Relaxed structures: Ba2TlNbO6

A uniaxial stress strained Ba2TlNbO6 along [0001]. Positive strain is tensile. The atoms and the rest of the lattice relaxed, so that the only stress is the imposed one.

Ba2TlNbO6 (R-3), -0.8% uniaxial strain along [0001], relaxed in HSE06:
{"group": "R-3", "cell": {"a": 5.958, "c": 14.376}, "sites": [["Ba", "6c", 0, 0, 0.2502], ["Nb", "3b", 0, 0, 0.5], ["O", "18f", 0.0219, 0.4758, 0.2456], ["Tl", "3a", 0, 0, 0]]}

Ba2TlNbO6 (R-3), -0.8% uniaxial strain along [0001], relaxed in PBEsol:
{"group": "R-3", "cell": {"a": 5.962, "c": 14.305}, "sites": [["Ba", "6c", 0, 0, 0.2503], ["Nb", "3b", 0, 0, 0.5], ["O", "18f", 0.023, 0.4656, 0.2459], ["Tl", "3a", 0, 0, 0]]}

Ba2TlNbO6 (R-3), -0.8% uniaxial strain along [0001], relaxed in r2SCAN:
{"group": "R-3", "cell": {"a": 5.984, "c": 14.423}, "sites": [["Ba", "6c", 0, 0, 0.2502], ["Nb", "3b", 0, 0, 0.5], ["O", "18f", 0.0219, 0.4748, 0.2456], ["Tl", "3a", 0, 0, 0]]}

Ba2TlNbO6 (R-3), +0.8% uniaxial strain along [0001], relaxed in HSE06:
{"group": "R-3", "cell": {"a": 5.931, "c": 14.608}, "sites": [["Ba", "6c", 0, 0, 0.2499], ["Nb", "3b", 0, 0, 0.5], ["O", "18f", 0.0205, 0.5422, 0.2448], ["Tl", "3a", 0, 0, 0]]}

Ba2TlNbO6 (R-3), +0.8% uniaxial strain along [0001], relaxed in PBEsol:
{"group": "R-3", "cell": {"a": 5.934, "c": 14.535}, "sites": [["Ba", "6c", 0, 0, 0.2501], ["Nb", "3b", 0, 0, 0.5], ["O", "18f", 0.0215, 0.4675, 0.2451], ["Tl", "3a", 0, 0, 0]]}

Ba2TlNbO6 (R-3), +0.8% uniaxial strain along [0001], relaxed in r2SCAN:
{"group": "R-3", "cell": {"a": 5.957, "c": 14.655}, "sites": [["Ba", "6c", 0, 0, 0.2499], ["Nb", "3b", 0, 0, 0.5], ["O", "18f", 0.0206, 0.4775, 0.2449], ["Tl", "3a", 0, 0, 0]]}

Ba2TlNbO6 (R-3), +1.6% uniaxial strain along [0001], relaxed in HSE06:
{"group": "R-3", "cell": {"a": 5.918, "c": 14.724}, "sites": [["Ba", "6c", 0, 0, 0.2495], ["Nb", "3b", 0, 0, 0.5], ["O", "18f", 0.0198, 0.4797, 0.2444], ["Tl", "3a", 0, 0, 0]]}

Ba2TlNbO6 (R-3), +1.6% uniaxial strain along [0001], relaxed in PBEsol:
{"group": "R-3", "cell": {"a": 5.921, "c": 14.651}, "sites": [["Ba", "6c", 0, 0, 0.2498], ["Nb", "3b", 0, 0, 0.5], ["O", "18f", 0.0207, 0.5522, 0.2447], ["Tl", "3a", 0, 0, 0]]}

Ba2TlNbO6 (R-3), +1.6% uniaxial strain along [0001], relaxed in r2SCAN:
{"group": "R-3", "cell": {"a": 5.943, "c": 14.772}, "sites": [["Ba", "6c", 0, 0, 0.2497], ["Nb", "3b", 0, 0, 0.5], ["O", "18f", 0.0199, 0.4787, 0.2445], ["Tl", "3a", 0, 0, 0]]}

Ba2TlNbO6 (R-3), +1.6% uniaxial strain along [0001], other dimensions held, relaxed in HSE06:
{"group": "R-3", "cell": {"a": 5.945, "c": 14.724}, "sites": [["Ba", "6c", 0, 0, 0.2496], ["Nb", "3b", 0, 0, 0.5], ["O", "18f", 0.0205, 0.5407, 0.2445], ["Tl", "3a", 0, 0, 0]]}

Ba2TlNbO6 (R-3), +1.6% uniaxial strain along [0001], other dimensions held, relaxed in PBEsol:
{"group": "R-3", "cell": {"a": 5.948, "c": 14.651}, "sites": [["Ba", "6c", 0, 0, 0.2499], ["Nb", "3b", 0, 0, 0.5], ["O", "18f", 0.0214, 0.4685, 0.2448], ["Tl", "3a", 0, 0, 0]]}

Ba2TlNbO6 (R-3), +1.6% uniaxial strain along [0001], other dimensions held, relaxed in r2SCAN:
{"group": "R-3", "cell": {"a": 5.97, "c": 14.772}, "sites": [["Ba", "6c", 0, 0, 0.2498], ["Nb", "3b", 0, 0, 0.5], ["O", "18f", 0.0205, 0.5421, 0.2446], ["Tl", "3a", 0, 0, 0]]}
